Relaxed structures from a DFT study of these cases:
- a 2-atom Mo cluster on bare AlN(10-10)
- a single Mo adatom on bare AlN(10-10)
- a 3-atom Mo cluster on bare AlN(10-10)
- a 4-atom Mo cluster on bare AlN(10-10)
- a 5-atom Mo cluster on bare AlN(10-10)
- a 6-atom Mo cluster on bare AlN(10-10)

They can include metastable forms and reference structures, such as a clean host or a free molecule. Learned potentials proposed many of the starting structures, and made any amorphous part.

A slab (Al48Mo4N48), relaxed in rev-vdW-DF2 with the first 48 atoms held:
100
Lattice="10.556 0 0 -4.6852 8.7729 0 0 0 27.4" pbc="T T F"
N 8.3 0.931 2
N 0.482 2.393 2
N 3.22 3.856 2
N 5.958 5.318 2
N -1.861 6.78 2
N 0.877 8.242 2
Al 1.306 0.851 2.201
Al 4.044 2.313 2.201
Al 6.782 3.775 2.201
Al -1.037 5.237 2.201
Al 1.701 6.699 2.201
Al 4.439 8.161 2.201
Al 6.656 0.716 2.763
N 3.024 0.928 2.84
Al -1.162 2.178 2.763
N 5.762 2.39 2.84
Al 1.576 3.64 2.763
N -2.057 3.853 2.84
Al 4.313 5.102 2.763
N 0.681 5.315 2.84
Al -3.505 6.564 2.763
N 3.419 6.777 2.84
Al -0.767 8.026 2.763
N -4.399 8.239 2.84
N 6.92 0.221 4.64
N -0.898 1.683 4.64
N 1.84 3.146 4.64
N 4.577 4.608 4.64
N -3.241 6.07 4.64
N -0.503 7.532 4.64
Al -0.01 0.019 4.68
Al 2.728 1.482 4.68
Al 5.466 2.944 4.68
Al -2.352 4.406 4.68
Al 0.386 5.868 4.68
Al 3.124 7.33 4.68
Al 5.277 0.003 5.512
N 1.644 0.218 5.535
Al 8.015 1.465 5.512
N 4.381 1.681 5.535
Al 0.197 2.927 5.512
N 7.119 3.143 5.535
Al 2.935 4.389 5.512
N -0.699 4.605 5.535
Al 5.672 5.852 5.512
N 2.039 6.067 5.535
Al -2.146 7.314 5.512
N 4.776 7.529 5.535
N 8.285 0.942 7.331
N 0.482 2.412 7.331
Al 6.834 3.659 7.345
N 3.208 3.878 7.342
Al -0.969 5.129 7.345
N 5.94 5.338 7.314
N -1.867 6.805 7.314
N 0.865 8.264 7.342
Al 1.373 0.736 7.357
Al 4.11 2.196 7.374
Al 1.762 6.58 7.373
Al 4.496 8.042 7.357
Al 6.642 0.745 8.219
Al -1.166 2.184 8.188
Al 1.559 3.667 8.219
N -2.054 3.848 8.194
Al 4.306 5.137 8.222
Al -3.531 6.613 8.175
Al -0.792 8.051 8.222
N -4.423 8.283 8.248
N 3.003 0.956 8.268
N 5.76 2.419 8.272
N 0.658 5.332 8.271
N 3.408 6.81 8.268
N -3.226 6.041 9.913
N -0.889 1.665 10.047
Al -2.337 4.379 9.986
N 4.581 4.582 10.038
N -0.484 7.514 10.039
N 6.948 0.217 10.087
Al 2.75 1.437 10.147
N 1.828 3.12 10.087
Al 3.148 7.287 10.147
Al -4.671 8.747 10.12
Al 5.48 2.925 10.16
Al 0.393 5.846 10.16
Al 5.214 0.105 10.73
Al 2.885 4.499 10.73
Al 7.967 1.604 10.76
Al 0.109 3.044 10.759
N 4.393 1.666 10.936
Al 5.701 5.851 10.854
N 2.045 6.049 10.936
Al -2.162 7.289 10.856
N 1.659 0.181 10.956
N 7.154 3.198 10.968
N -0.763 4.605 10.965
N 4.799 7.495 10.956
Mo 7.703 5.334 12.594
Mo 5.516 7.22 13.071
Mo -3.198 8.203 13.073
Mo 7.366 5.962 14.555

A slab (Al48Mo5N48, net moment 2 μB), relaxed in r2SCAN+rVV10 with the first 48 atoms held:
101
Lattice="10.556 0 0 -4.6852 8.7729 0 0 0 27.4" pbc="T T F"
N 8.3 0.931 2
N 0.482 2.393 2
N 3.22 3.856 2
N 5.958 5.318 2
N -1.861 6.78 2
N 0.877 8.242 2
Al 1.306 0.851 2.201
Al 4.044 2.313 2.201
Al 6.782 3.775 2.201
Al -1.037 5.237 2.201
Al 1.701 6.699 2.201
Al 4.439 8.161 2.201
Al 6.656 0.716 2.763
N 3.024 0.928 2.84
Al -1.162 2.178 2.763
N 5.762 2.39 2.84
Al 1.576 3.64 2.763
N -2.057 3.853 2.84
Al 4.313 5.102 2.763
N 0.681 5.315 2.84
Al -3.505 6.564 2.763
N 3.419 6.777 2.84
Al -0.767 8.026 2.763
N -4.399 8.239 2.84
N 6.92 0.221 4.64
N -0.898 1.683 4.64
N 1.84 3.146 4.64
N 4.577 4.608 4.64
N -3.241 6.07 4.64
N -0.503 7.532 4.64
Al -0.01 0.019 4.68
Al 2.728 1.482 4.68
Al 5.466 2.944 4.68
Al -2.352 4.406 4.68
Al 0.386 5.868 4.68
Al 3.124 7.33 4.68
Al 5.277 0.003 5.512
N 1.644 0.218 5.535
Al 8.015 1.465 5.512
N 4.381 1.681 5.535
Al 0.197 2.927 5.512
N 7.119 3.143 5.535
Al 2.935 4.389 5.512
N -0.699 4.605 5.535
Al 5.672 5.852 5.512
N 2.039 6.067 5.535
Al -2.146 7.314 5.512
N 4.776 7.529 5.535
Al 1.353 0.738 7.323
N 8.286 0.955 7.345
Al 4.111 2.211 7.323
N 0.467 2.412 7.318
N 3.213 3.879 7.317
Al -0.984 5.128 7.331
N 5.946 5.343 7.348
Al 1.763 6.595 7.332
N -1.876 6.796 7.31
N 0.872 8.265 7.311
Al 6.845 3.664 7.35
Al 4.496 8.045 7.351
Al 6.624 0.732 8.222
N 3.01 0.954 8.157
Al -1.165 2.215 8.214
N 5.744 2.414 8.229
Al 1.559 3.674 8.185
N -2.062 3.884 8.24
Al 4.283 5.125 8.217
N 0.671 5.332 8.184
Al -3.497 6.599 8.225
N 3.395 6.798 8.241
Al -0.784 8.059 8.175
N -4.408 8.264 8.228
Al 2.733 1.476 9.929
N -0.487 7.499 9.919
N 1.849 3.139 9.967
Al 0.395 5.841 9.973
N 6.912 0.187 10.059
N -0.872 1.67 10.05
Al 5.509 2.933 10.062
Al 8.204 4.364 10.087
N 4.567 4.583 10.054
N -3.2 6.06 10.068
Al 3.156 7.31 10.088
Al 5.847 8.745 10.06
Al 7.96 1.555 10.691
Al 5.631 5.946 10.691
N 1.683 0.197 10.779
N 4.382 1.627 10.773
Al 0.255 2.921 10.923
N 7.132 3.112 10.883
Al 2.897 4.357 10.941
N -0.658 4.561 10.871
N 2.03 6.034 10.875
N 4.795 7.499 10.883
Al 0.557 8.699 10.943
Al -2.053 7.313 10.956
Mo 1.942 0.696 12.706
Mo 3.836 1.694 12.708
Mo -0.5 5.261 12.821
Mo 1.372 6.231 12.845
Mo -0.62 7.893 13.272

A slab (Al48Mo5N48), relaxed in r2SCAN+rVV10 with the first 48 atoms held:
101
Lattice="10.556 0 0 -4.6852 8.7729 0 0 0 27.4" pbc="T T F"
N 8.3 0.931 2
N 0.482 2.393 2
N 3.22 3.856 2
N 5.958 5.318 2
N -1.861 6.78 2
N 0.877 8.242 2
Al 1.306 0.851 2.201
Al 4.044 2.313 2.201
Al 6.782 3.775 2.201
Al -1.037 5.237 2.201
Al 1.701 6.699 2.201
Al 4.439 8.161 2.201
Al 6.656 0.716 2.763
N 3.024 0.928 2.84
Al -1.162 2.178 2.763
N 5.762 2.39 2.84
Al 1.576 3.64 2.763
N -2.057 3.853 2.84
Al 4.313 5.102 2.763
N 0.681 5.315 2.84
Al -3.505 6.564 2.763
N 3.419 6.777 2.84
Al -0.767 8.026 2.763
N -4.399 8.239 2.84
N 6.92 0.221 4.64
N -0.898 1.683 4.64
N 1.84 3.146 4.64
N 4.577 4.608 4.64
N -3.241 6.07 4.64
N -0.503 7.532 4.64
Al -0.01 0.019 4.68
Al 2.728 1.482 4.68
Al 5.466 2.944 4.68
Al -2.352 4.406 4.68
Al 0.386 5.868 4.68
Al 3.124 7.33 4.68
Al 5.277 0.003 5.512
N 1.644 0.218 5.535
Al 8.015 1.465 5.512
N 4.381 1.681 5.535
Al 0.197 2.927 5.512
N 7.119 3.143 5.535
Al 2.935 4.389 5.512
N -0.699 4.605 5.535
Al 5.672 5.852 5.512
N 2.039 6.067 5.535
Al -2.146 7.314 5.512
N 4.776 7.529 5.535
N 8.287 0.95 7.323
Al 4.105 2.198 7.34
N 0.458 2.407 7.332
Al 6.843 3.659 7.34
N 3.198 3.867 7.295
N 5.961 5.342 7.294
Al 1.752 6.592 7.337
N -1.86 6.808 7.333
Al 4.5 8.059 7.338
N 0.868 8.263 7.322
Al 1.372 0.736 7.358
Al -0.978 5.12 7.357
Al 4.289 5.15 8.114
Al 6.646 0.733 8.208
N 3.03 0.953 8.247
Al 9.361 2.188 8.217
N 5.759 2.393 8.217
Al 1.557 3.672 8.178
N 8.477 3.861 8.244
N 0.67 5.348 8.239
Al -3.521 6.598 8.18
N 3.397 6.818 8.206
Al -0.758 8.061 8.218
N 6.135 8.267 8.241
N 4.603 4.566 9.824
N 6.912 0.231 10.024
Al 5.481 2.91 10.017
N 1.844 3.102 9.979
N -3.207 6.043 9.982
Al 3.128 7.326 10.042
Al 2.738 1.435 10.097
N 9.628 1.656 10.072
Al -2.317 4.373 10.092
Al 0.397 5.84 10.105
N -0.465 7.544 10.072
Al -4.679 8.762 10.111
Al 0.147 3.025 10.673
Al 2.976 4.4 10.708
Al 5.64 5.83 10.718
Al -2.199 7.411 10.676
N 1.655 0.189 10.885
Al 7.957 1.488 10.944
N -0.681 4.578 10.883
N 2.082 6.026 10.86
N 4.783 7.468 10.871
Al 5.288 0.066 10.955
N 4.387 1.713 11.006
N 7.095 3.149 10.992
Mo 6.105 4.137 12.743
Mo 4.116 3.108 12.767
Mo 2.718 5.807 12.91
Mo 4.569 6.785 12.937
Mo 4.71 4.485 14.6

A slab (Al48Mo5N48, net moment 4 μB), relaxed in PBEsol with the first 48 atoms held:
101
Lattice="10.556 0 0 -4.6852 8.7729 0 0 0 27.4" pbc="T T F"
N 8.3 0.931 2
N 0.482 2.393 2
N 3.22 3.856 2
N 5.958 5.318 2
N -1.861 6.78 2
N 0.877 8.242 2
Al 1.306 0.851 2.201
Al 4.044 2.313 2.201
Al 6.782 3.775 2.201
Al -1.037 5.237 2.201
Al 1.701 6.699 2.201
Al 4.439 8.161 2.201
Al 6.656 0.716 2.763
N 3.024 0.928 2.84
Al -1.162 2.178 2.763
N 5.762 2.39 2.84
Al 1.576 3.64 2.763
N -2.057 3.853 2.84
Al 4.313 5.102 2.763
N 0.681 5.315 2.84
Al -3.505 6.564 2.763
N 3.419 6.777 2.84
Al -0.767 8.026 2.763
N -4.399 8.239 2.84
N 6.92 0.221 4.64
N -0.898 1.683 4.64
N 1.84 3.146 4.64
N 4.577 4.608 4.64
N -3.241 6.07 4.64
N -0.503 7.532 4.64
Al -0.01 0.019 4.68
Al 2.728 1.482 4.68
Al 5.466 2.944 4.68
Al -2.352 4.406 4.68
Al 0.386 5.868 4.68
Al 3.124 7.33 4.68
Al 5.277 0.003 5.512
N 1.644 0.218 5.535
Al 8.015 1.465 5.512
N 4.381 1.681 5.535
Al 0.197 2.927 5.512
N 7.119 3.143 5.535
Al 2.935 4.389 5.512
N -0.699 4.605 5.535
Al 5.672 5.852 5.512
N 2.039 6.067 5.535
Al -2.146 7.314 5.512
N 4.776 7.529 5.535
Al 1.352 0.739 7.329
Al 4.111 2.213 7.329
N 0.467 2.414 7.323
N 3.211 3.88 7.324
Al -0.984 5.126 7.336
Al 1.764 6.594 7.336
N -1.88 6.797 7.312
N 0.873 8.267 7.312
N 8.287 0.957 7.353
Al 6.846 3.662 7.358
N 5.943 5.343 7.353
Al 4.497 8.045 7.357
Al 6.626 0.73 8.234
N 3.008 0.957 8.169
Al -1.159 2.215 8.235
N 5.743 2.414 8.245
Al 1.56 3.669 8.206
Al 4.281 5.12 8.234
N 0.672 5.331 8.191
Al -3.499 6.597 8.235
Al -0.786 8.06 8.175
N -4.409 8.267 8.244
N -2.061 3.884 8.254
N 3.395 6.798 8.254
Al 2.733 1.475 9.949
N -0.486 7.498 9.914
N 1.844 3.138 9.994
Al 0.399 5.841 9.978
N 6.913 0.182 10.073
N -0.865 1.681 10.078
Al 5.511 2.931 10.082
Al 8.201 4.358 10.101
N 4.56 4.578 10.079
N -3.204 6.054 10.074
Al 3.165 7.306 10.1
Al 5.845 8.748 10.08
Al 7.963 1.554 10.708
Al 5.628 5.944 10.708
N 1.69 0.181 10.8
N 4.387 1.618 10.803
N 7.13 3.114 10.92
N -0.664 4.587 10.894
N 2.033 6.032 10.894
N 4.794 7.504 10.92
Al 0.269 2.917 11.01
Al 2.9 4.329 11.002
Al -2.043 7.283 10.965
Al 0.56 8.673 10.962
Mo 1.945 0.65 12.708
Mo 3.855 1.659 12.713
Mo -0.454 5.205 12.826
Mo 1.398 6.205 12.827
Mo -0.661 7.833 13.223

A slab (Al48Mo5N48, net moment 3 μB), relaxed in rev-vdW-DF2 with the first 48 atoms held:
101
Lattice="10.556 0 0 -4.6852 8.7729 0 0 0 27.4" pbc="T T F"
N 8.3 0.931 2
N 0.482 2.393 2
N 3.22 3.856 2
N 5.958 5.318 2
N -1.861 6.78 2
N 0.877 8.242 2
Al 1.306 0.851 2.201
Al 4.044 2.313 2.201
Al 6.782 3.775 2.201
Al -1.037 5.237 2.201
Al 1.701 6.699 2.201
Al 4.439 8.161 2.201
Al 6.656 0.716 2.763
N 3.024 0.928 2.84
Al -1.162 2.178 2.763
N 5.762 2.39 2.84
Al 1.576 3.64 2.763
N -2.057 3.853 2.84
Al 4.313 5.102 2.763
N 0.681 5.315 2.84
Al -3.505 6.564 2.763
N 3.419 6.777 2.84
Al -0.767 8.026 2.763
N -4.399 8.239 2.84
N 6.92 0.221 4.64
N -0.898 1.683 4.64
N 1.84 3.146 4.64
N 4.577 4.608 4.64
N -3.241 6.07 4.64
N -0.503 7.532 4.64
Al -0.01 0.019 4.68
Al 2.728 1.482 4.68
Al 5.466 2.944 4.68
Al -2.352 4.406 4.68
Al 0.386 5.868 4.68
Al 3.124 7.33 4.68
Al 5.277 0.003 5.512
N 1.644 0.218 5.535
Al 8.015 1.465 5.512
N 4.381 1.681 5.535
Al 0.197 2.927 5.512
N 7.119 3.143 5.535
Al 2.935 4.389 5.512
N -0.699 4.605 5.535
Al 5.672 5.852 5.512
N 2.039 6.067 5.535
Al -2.146 7.314 5.512
N 4.776 7.529 5.535
Al 1.351 0.738 7.333
Al 4.113 2.213 7.333
N 0.467 2.415 7.329
N 3.21 3.88 7.329
Al -0.981 5.125 7.346
Al 1.763 6.591 7.346
N -1.879 6.795 7.316
N 0.874 8.266 7.316
N 8.287 0.957 7.357
Al 6.849 3.663 7.365
N 5.943 5.343 7.356
Al 4.494 8.043 7.365
Al 6.627 0.727 8.245
N 3.01 0.955 8.175
Al -1.161 2.215 8.244
Al 1.56 3.669 8.222
Al 4.282 5.122 8.244
N 0.672 5.332 8.218
Al -3.498 6.594 8.245
Al -0.782 8.055 8.184
N 5.746 2.414 8.254
N -2.059 3.888 8.273
N 3.39 6.799 8.273
N -4.41 8.265 8.254
Al 2.726 1.484 9.949
N -0.481 7.492 9.928
N 1.839 3.147 10.013
Al 0.408 5.827 10.019
N 6.905 0.178 10.094
N -0.876 1.681 10.084
Al 5.512 2.94 10.091
Al 8.216 4.36 10.133
N 4.567 4.588 10.083
N -3.197 6.058 10.094
Al 3.155 7.295 10.132
Al 5.838 8.752 10.091
Al 7.959 1.548 10.741
Al 5.634 5.944 10.741
N 1.687 0.191 10.811
N 4.378 1.631 10.812
N 7.13 3.114 10.938
N 4.794 7.505 10.938
N -0.657 4.583 10.971
N 2.034 6.019 10.97
Al -2.047 7.309 10.971
Al 0.54 8.692 10.972
Al 0.268 2.889 11.051
Al 2.927 4.308 11.055
Mo 1.878 0.745 12.723
Mo 3.811 1.783 12.723
Mo -0.553 5.345 12.898
Mo 1.346 6.358 12.895
Mo -0.7 7.897 13.263

A slab (Al48Mo5N48), relaxed in PBEsol with the first 48 atoms held:
101
Lattice="10.556 0 0 -4.6852 8.7729 0 0 0 27.4" pbc="T T F"
N 8.3 0.931 2
N 0.482 2.393 2
N 3.22 3.856 2
N 5.958 5.318 2
N -1.861 6.78 2
N 0.877 8.242 2
Al 1.306 0.851 2.201
Al 4.044 2.313 2.201
Al 6.782 3.775 2.201
Al -1.037 5.237 2.201
Al 1.701 6.699 2.201
Al 4.439 8.161 2.201
Al 6.656 0.716 2.763
N 3.024 0.928 2.84
Al -1.162 2.178 2.763
N 5.762 2.39 2.84
Al 1.576 3.64 2.763
N -2.057 3.853 2.84
Al 4.313 5.102 2.763
N 0.681 5.315 2.84
Al -3.505 6.564 2.763
N 3.419 6.777 2.84
Al -0.767 8.026 2.763
N -4.399 8.239 2.84
N 6.92 0.221 4.64
N -0.898 1.683 4.64
N 1.84 3.146 4.64
N 4.577 4.608 4.64
N -3.241 6.07 4.64
N -0.503 7.532 4.64
Al -0.01 0.019 4.68
Al 2.728 1.482 4.68
Al 5.466 2.944 4.68
Al -2.352 4.406 4.68
Al 0.386 5.868 4.68
Al 3.124 7.33 4.68
Al 5.277 0.003 5.512
N 1.644 0.218 5.535
Al 8.015 1.465 5.512
N 4.381 1.681 5.535
Al 0.197 2.927 5.512
N 7.119 3.143 5.535
Al 2.935 4.389 5.512
N -0.699 4.605 5.535
Al 5.672 5.852 5.512
N 2.039 6.067 5.535
Al -2.146 7.314 5.512
N 4.776 7.529 5.535
N 8.289 0.952 7.324
Al 4.106 2.197 7.348
N 0.458 2.408 7.339
Al 6.842 3.659 7.348
N 3.197 3.867 7.297
N 5.963 5.343 7.297
Al 1.752 6.59 7.343
N -1.86 6.809 7.34
Al 4.501 8.058 7.344
N 0.865 8.262 7.323
Al 1.374 0.734 7.367
Al -0.979 5.117 7.365
Al 4.289 5.151 8.119
Al 6.645 0.732 8.205
Al 9.363 2.186 8.231
N 5.758 2.395 8.234
Al 1.559 3.67 8.193
Al -3.522 6.595 8.196
N 3.396 6.82 8.217
Al -0.756 8.058 8.232
N 3.032 0.953 8.264
N 8.475 3.86 8.261
N 0.669 5.349 8.254
N 6.134 8.268 8.256
N 4.603 4.567 9.829
N 6.915 0.226 10.013
Al 5.479 2.911 10.045
N 1.848 3.1 9.995
N -3.209 6.039 10.001
Al 2.744 1.43 10.121
N 9.624 1.649 10.095
Al -2.318 4.367 10.115
Al 0.399 5.833 10.122
Al 3.132 7.32 10.06
N -0.457 7.544 10.095
Al -4.675 8.755 10.129
Al 0.15 3.024 10.691
Al 2.985 4.399 10.739
Al -2.199 7.409 10.695
Al 5.633 5.825 10.75
N 1.654 0.192 10.92
Al 7.947 1.472 10.943
N -0.683 4.58 10.917
N 2.078 6.032 10.896
N 4.78 7.476 10.908
Al 5.309 0.062 10.964
N 7.1 3.137 11.032
N 4.394 1.7 11.05
Mo 6.093 4.116 12.734
Mo 4.128 3.102 12.761
Mo 2.725 5.813 12.918
Mo 4.534 6.762 12.952
Mo 4.677 4.539 14.594

A slab (Al48Mo5N48), relaxed in rev-vdW-DF2 with the first 48 atoms held:
101
Lattice="10.556 0 0 -4.6852 8.7729 0 0 0 27.4" pbc="T T F"
N 8.3 0.931 2
N 0.482 2.393 2
N 3.22 3.856 2
N 5.958 5.318 2
N -1.861 6.78 2
N 0.877 8.242 2
Al 1.306 0.851 2.201
Al 4.044 2.313 2.201
Al 6.782 3.775 2.201
Al -1.037 5.237 2.201
Al 1.701 6.699 2.201
Al 4.439 8.161 2.201
Al 6.656 0.716 2.763
N 3.024 0.928 2.84
Al -1.162 2.178 2.763
N 5.762 2.39 2.84
Al 1.576 3.64 2.763
N -2.057 3.853 2.84
Al 4.313 5.102 2.763
N 0.681 5.315 2.84
Al -3.505 6.564 2.763
N 3.419 6.777 2.84
Al -0.767 8.026 2.763
N -4.399 8.239 2.84
N 6.92 0.221 4.64
N -0.898 1.683 4.64
N 1.84 3.146 4.64
N 4.577 4.608 4.64
N -3.241 6.07 4.64
N -0.503 7.532 4.64
Al -0.01 0.019 4.68
Al 2.728 1.482 4.68
Al 5.466 2.944 4.68
Al -2.352 4.406 4.68
Al 0.386 5.868 4.68
Al 3.124 7.33 4.68
Al 5.277 0.003 5.512
N 1.644 0.218 5.535
Al 8.015 1.465 5.512
N 4.381 1.681 5.535
Al 0.197 2.927 5.512
N 7.119 3.143 5.535
Al 2.935 4.389 5.512
N -0.699 4.605 5.535
Al 5.672 5.852 5.512
N 2.039 6.067 5.535
Al -2.146 7.314 5.512
N 4.776 7.529 5.535
N 8.289 0.952 7.331
N 0.459 2.409 7.344
N 3.197 3.868 7.305
N 5.961 5.343 7.305
Al 1.753 6.589 7.349
N -1.861 6.809 7.345
Al 4.502 8.057 7.35
N 0.865 8.262 7.33
Al 1.373 0.734 7.373
Al 4.105 2.196 7.353
Al 6.843 3.659 7.353
Al -0.978 5.117 7.371
Al 4.29 5.148 8.138
Al 6.646 0.731 8.22
Al 9.364 2.186 8.242
N 5.758 2.396 8.243
Al 1.559 3.67 8.206
Al -3.521 6.595 8.209
N 3.397 6.818 8.228
Al -0.758 8.057 8.243
N 3.03 0.954 8.274
N 8.476 3.862 8.272
N 0.669 5.349 8.267
N 6.134 8.268 8.269
N 4.602 4.569 9.858
N 6.915 0.225 10.036
N 1.847 3.102 10.016
N -3.21 6.041 10.02
Al 2.743 1.432 10.136
N 9.625 1.651 10.111
Al 5.48 2.91 10.055
Al -2.318 4.369 10.13
Al 0.4 5.836 10.142
Al 3.133 7.318 10.073
N -0.459 7.545 10.112
Al 5.878 8.756 10.149
Al 0.151 3.02 10.729
Al -2.197 7.406 10.732
Al 2.983 4.397 10.772
Al 5.637 5.825 10.783
N 1.654 0.192 10.939
N -0.683 4.58 10.937
N 2.08 6.034 10.918
N 4.778 7.474 10.928
Al 5.306 0.064 10.99
Al 7.948 1.474 10.973
N 7.097 3.139 11.043
N 4.393 1.704 11.059
Mo 4.125 3.094 12.818
Mo 6.104 4.117 12.79
Mo 2.721 5.82 12.969
Mo 4.537 6.776 13.002
Mo 4.688 4.522 14.665

A slab (Al48Mo6N48, net moment 2 μB), relaxed in r2SCAN+rVV10 with the first 48 atoms held:
102
Lattice="10.556 0 0 -4.6852 8.7729 0 0 0 27.4" pbc="T T F"
N 8.3 0.931 2
N 0.482 2.393 2
N 3.22 3.856 2
N 5.958 5.318 2
N -1.861 6.78 2
N 0.877 8.242 2
Al 1.306 0.851 2.201
Al 4.044 2.313 2.201
Al 6.782 3.775 2.201
Al -1.037 5.237 2.201
Al 1.701 6.699 2.201
Al 4.439 8.161 2.201
Al 6.656 0.716 2.763
N 3.024 0.928 2.84
Al -1.162 2.178 2.763
N 5.762 2.39 2.84
Al 1.576 3.64 2.763
N -2.057 3.853 2.84
Al 4.313 5.102 2.763
N 0.681 5.315 2.84
Al -3.505 6.564 2.763
N 3.419 6.777 2.84
Al -0.767 8.026 2.763
N -4.399 8.239 2.84
N 6.92 0.221 4.64
N -0.898 1.683 4.64
N 1.84 3.146 4.64
N 4.577 4.608 4.64
N -3.241 6.07 4.64
N -0.503 7.532 4.64
Al -0.01 0.019 4.68
Al 2.728 1.482 4.68
Al 5.466 2.944 4.68
Al -2.352 4.406 4.68
Al 0.386 5.868 4.68
Al 3.124 7.33 4.68
Al 5.277 0.003 5.512
N 1.644 0.218 5.535
Al 8.015 1.465 5.512
N 4.381 1.681 5.535
Al 0.197 2.927 5.512
N 7.119 3.143 5.535
Al 2.935 4.389 5.512
N -0.699 4.605 5.535
Al 5.672 5.852 5.512
N 2.039 6.067 5.535
Al -2.146 7.314 5.512
N 4.776 7.529 5.535
Al 1.365 0.745 7.336
N 8.288 0.951 7.31
Al 4.102 2.2 7.345
N 0.469 2.412 7.319
Al 6.834 3.664 7.325
N 3.202 3.878 7.342
Al -0.968 5.132 7.325
N 5.944 5.338 7.32
N -1.869 6.802 7.32
Al 4.491 8.053 7.334
N 0.863 8.263 7.334
Al 1.769 6.589 7.35
Al 6.655 0.75 8.199
N 3.006 0.949 8.227
Al 9.374 2.204 8.203
N 5.751 2.421 8.224
Al 1.539 3.656 8.222
N -2.068 3.878 8.165
Al 4.306 5.136 8.204
N 0.668 5.341 8.222
Al -3.52 6.601 8.186
N 3.421 6.805 8.245
Al -0.793 8.049 8.212
N 6.141 8.258 8.2
Al -2.328 4.401 9.943
Al 10.551 0.005 9.997
N 6.94 0.196 10.001
N 9.643 1.649 9.972
N 4.596 4.595 10.049
N -3.232 6.061 9.979
Al 2.769 1.468 10.066
Al 5.462 2.9 10.06
N 1.83 3.11 10.052
Al 0.43 5.852 10.058
Al 3.128 7.294 10.098
N -0.507 7.506 10.053
Al 5.245 0.097 10.689
Al 2.868 4.477 10.691
N 1.655 0.186 10.845
N 7.157 3.153 10.793
N -0.683 4.554 10.774
Al 8.029 1.436 10.939
N 4.404 1.651 10.874
Al 5.7 5.871 10.856
N 2.053 6.04 10.884
Al -2.175 7.294 10.919
N 4.82 7.503 10.932
Al 0.16 2.857 10.973
Mo -1.178 4.608 12.75
Mo 1.054 0.596 12.799
Mo 7.466 3.462 12.769
Mo 4.991 8.38 12.87
Mo 7.896 1.18 13.581
Mo -0.624 2.363 13.623

A slab (Al48Mo6N48), relaxed in r2SCAN+rVV10 with the first 48 atoms held:
102
Lattice="10.556 0 0 -4.6852 8.7729 0 0 0 27.4" pbc="T T F"
N 8.3 0.931 2
N 0.482 2.393 2
N 3.22 3.856 2
N 5.958 5.318 2
N -1.861 6.78 2
N 0.877 8.242 2
Al 1.306 0.851 2.201
Al 4.044 2.313 2.201
Al 6.782 3.775 2.201
Al -1.037 5.237 2.201
Al 1.701 6.699 2.201
Al 4.439 8.161 2.201
Al 6.656 0.716 2.763
N 3.024 0.928 2.84
Al -1.162 2.178 2.763
N 5.762 2.39 2.84
Al 1.576 3.64 2.763
N -2.057 3.853 2.84
Al 4.313 5.102 2.763
N 0.681 5.315 2.84
Al -3.505 6.564 2.763
N 3.419 6.777 2.84
Al -0.767 8.026 2.763
N -4.399 8.239 2.84
N 6.92 0.221 4.64
N -0.898 1.683 4.64
N 1.84 3.146 4.64
N 4.577 4.608 4.64
N -3.241 6.07 4.64
N -0.503 7.532 4.64
Al -0.01 0.019 4.68
Al 2.728 1.482 4.68
Al 5.466 2.944 4.68
Al -2.352 4.406 4.68
Al 0.386 5.868 4.68
Al 3.124 7.33 4.68
Al 5.277 0.003 5.512
N 1.644 0.218 5.535
Al 8.015 1.465 5.512
N 4.381 1.681 5.535
Al 0.197 2.927 5.512
N 7.119 3.143 5.535
Al 2.935 4.389 5.512
N -0.699 4.605 5.535
Al 5.672 5.852 5.512
N 2.039 6.067 5.535
Al -2.146 7.314 5.512
N 4.776 7.529 5.535
Al 1.366 0.746 7.331
N 8.279 0.949 7.331
N 0.467 2.41 7.32
Al 6.838 3.659 7.34
N 3.205 3.876 7.334
Al -0.975 5.128 7.336
N 5.946 5.337 7.311
N -1.859 6.804 7.293
Al 4.484 8.051 7.333
N 0.873 8.267 7.332
Al 4.112 2.201 7.352
Al 1.761 6.585 7.352
Al 6.643 0.738 8.233
N 3.003 0.954 8.219
Al -1.176 2.202 8.195
N 5.764 2.413 8.249
Al 1.546 3.655 8.208
N -2.064 3.863 8.211
Al 4.303 5.14 8.194
N 0.665 5.326 8.227
Al -3.508 6.613 8.152
N 3.406 6.815 8.247
Al -0.788 8.054 8.193
N 6.132 8.272 8.194
N -3.176 6.069 9.889
N 9.643 1.668 10.008
N 1.824 3.108 10.042
Al -2.336 4.391 10.006
N 4.595 4.574 10.003
N -0.483 7.503 9.97
Al 5.839 8.756 10.001
N 6.932 0.219 10.114
Al 2.768 1.458 10.058
Al 5.465 2.896 10.101
Al 0.432 5.849 10.064
Al 3.134 7.291 10.117
Al 2.889 4.472 10.675
Al 5.184 0.053 10.801
N 1.63 0.175 10.812
Al 7.987 1.577 10.837
Al 5.745 5.851 10.752
N 4.383 1.65 10.883
N -0.682 4.572 10.897
N 2.061 6.026 10.88
Al -2.106 7.259 10.905
N 4.826 7.464 10.887
Al 0.175 2.894 10.954
N 7.114 3.191 10.976
Mo 1.4 0.005 12.805
Mo 7.032 4.647 12.823
Mo -1.395 5.195 12.756
Mo 5.543 7.376 12.926
Mo -1.328 7.534 13.573
Mo -3.285 6.521 14.448
